Relaxed structures: AgInSiSe4

The amount of Cd in AgInSiSe4 was varied, by putting it in place of one Ag atom in cells of 56 and 35 atoms. In each cell the atoms and the lattice relaxed.

Cd substituting for Ag in AgInSiSe4 (I-4), 12.5% Cd, relaxed in r2SCAN:
{"group": "I-4", "cell": {"a": 11.565, "c": 21.891}, "sites": [["Ag", "2b", 0, 0, 0.5], ["Ag", "4f", 0, 0.5, 0.0008], ["Ag", "8g", 0.249, 0.7501, 0.2504], ["Cd", "2a", 0, 0, 0], ["In", "8g", 0.0004, 0.75, 0.3744], ["In", "8g", 0.0032, 0.7469, 0.8722], ["Se", "8g", 0.0965, 0.1247, 0.1869], ["Se", "8g", 0.0968, 0.6251, 0.687], ["Se", "8g", 0.097, 0.1244, 0.6862], ["Se", "8g", 0.0979, 0.6237, 0.1867], ["Se", "8g", 0.1249, 0.3479, 0.5633], ["Se", "8g", 0.1257, 0.3473, 0.064], ["Se", "8g", 0.1277, 0.847, 0.5633], ["Se", "8g", 0.1283, 0.8495, 0.064], ["Si", "2c", 0, 0.5, 0.25], ["Si", "2d", 0, 0.5, 0.75], ["Si", "4e", 0, 0, 0.2505], ["Si", "8g", 0.2492, 0.7506, 0.4986]]}

Cd substituting for Ag in AgInSiSe4 (I-4), 12.5% Cd, relaxed in PBEsol:
{"group": "I-4", "cell": {"a": 11.308, "c": 21.836}, "sites": [["Ag", "2b", 0, 0, 0.5], ["Ag", "4f", 0, 0.5, 0.0007], ["Ag", "8g", 0.2496, 0.75, 0.2504], ["Cd", "2a", 0, 0, 0], ["In", "8g", 0.0005, 0.7503, 0.3742], ["In", "8g", 0.0036, 0.7465, 0.8723], ["Se", "8g", 0.094, 0.1306, 0.1857], ["Se", "8g", 0.0944, 0.1304, 0.6855], ["Se", "8g", 0.0945, 0.6308, 0.6859], ["Se", "8g", 0.0956, 0.6295, 0.1858], ["Se", "8g", 0.1187, 0.345, 0.5643], ["Se", "8g", 0.1202, 0.3452, 0.065], ["Se", "8g", 0.1212, 0.8451, 0.5645], ["Se", "8g", 0.1239, 0.8461, 0.0654], ["Si", "2c", 0, 0.5, 0.25], ["Si", "2d", 0, 0.5, 0.75], ["Si", "4e", 0, 0, 0.2502], ["Si", "8g", 0.2483, 0.751, 0.4987]]}

Cd substituting for Ag in AgInSiSe4 (I-4), 12.5% Cd, relaxed in HSE06:
{"group": "I-4", "cell": {"a": 11.601, "c": 21.941}, "sites": [["Ag", "2b", 0, 0, 0.5], ["Ag", "4f", 0, 0.5, 0.0007], ["Ag", "8g", 0.2489, 0.75, 0.2503], ["Cd", "2a", 0, 0, 0], ["In", "8g", 0.0003, 0.7499, 0.3745], ["In", "8g", 0.0031, 0.7472, 0.8722], ["Se", "8g", 0.0971, 0.1231, 0.1871], ["Se", "8g", 0.0975, 0.6236, 0.6871], ["Se", "8g", 0.0977, 0.1228, 0.6863], ["Se", "8g", 0.0984, 0.6222, 0.1868], ["Se", "8g", 0.1265, 0.3487, 0.5633], ["Se", "8g", 0.1272, 0.3479, 0.0639], ["Se", "8g", 0.1294, 0.8475, 0.5632], ["Se", "8g", 0.1295, 0.8505, 0.0636], ["Si", "2c", 0, 0.5, 0.25], ["Si", "2d", 0, 0.5, 0.75], ["Si", "4e", 0, 0, 0.2506], ["Si", "8g", 0.2494, 0.7505, 0.4986]]}

Cd substituting for Ag in AgInSiSe4 (I-4), 20% Cd, relaxed in r2SCAN:
{"group": "I-4", "cell": {"a": 12.92, "c": 11.032}, "sites": [["Ag", "8g", 0.0983, 0.3007, 0.4997], ["Cd", "2a", 0, 0, 0], ["In", "2c", 0, 0.5, 0.25], ["In", "8g", 0.1041, 0.7994, 0.7436], ["Se", "8g", 0.0258, 0.1389, 0.3741], ["Se", "8g", 0.0389, 0.6714, 0.1285], ["Se", "8g", 0.0632, 0.6259, 0.6262], ["Se", "8g", 0.0686, 0.1634, 0.8731], ["Se", "8g", 0.2286, 0.7393, 0.3745], ["Si", "2b", 0, 0, 0.5], ["Si", "8g", 0.0995, 0.301, 0.0035]]}

Cd substituting for Ag in AgInSiSe4 (I-4), 20% Cd, relaxed in PBEsol:
{"group": "I-4", "cell": {"a": 12.643, "c": 10.981}, "sites": [["Ag", "8g", 0.0987, 0.3004, 0.4992], ["Cd", "2a", 0, 0, 0], ["In", "2c", 0, 0.5, 0.25], ["In", "8g", 0.1043, 0.7993, 0.7439], ["Se", "8g", 0.0216, 0.1424, 0.3718], ["Se", "8g", 0.0425, 0.6757, 0.1303], ["Se", "8g", 0.0587, 0.622, 0.6282], ["Se", "8g", 0.0735, 0.1611, 0.8702], ["Se", "8g", 0.2239, 0.743, 0.3727], ["Si", "2b", 0, 0, 0.5], ["Si", "8g", 0.0995, 0.3017, 0.0031]]}

Cd substituting for Ag in AgInSiSe4 (I-4), 20% Cd, relaxed in HSE06:
{"group": "I-4", "cell": {"a": 12.952, "c": 11.062}, "sites": [["Ag", "8g", 0.0981, 0.3009, 0.4999], ["Cd", "2a", 0, 0, 0], ["In", "2c", 0, 0.5, 0.25], ["In", "8g", 0.1043, 0.7997, 0.7439], ["Se", "8g", 0.0267, 0.1381, 0.3745], ["Se", "8g", 0.038, 0.6704, 0.1281], ["Se", "8g", 0.0645, 0.6269, 0.6262], ["Se", "8g", 0.0673, 0.1638, 0.874], ["Se", "8g", 0.2293, 0.7385, 0.3747], ["Si", "2b", 0, 0, 0.5], ["Si", "8g", 0.0996, 0.3008, 0.0035]]}
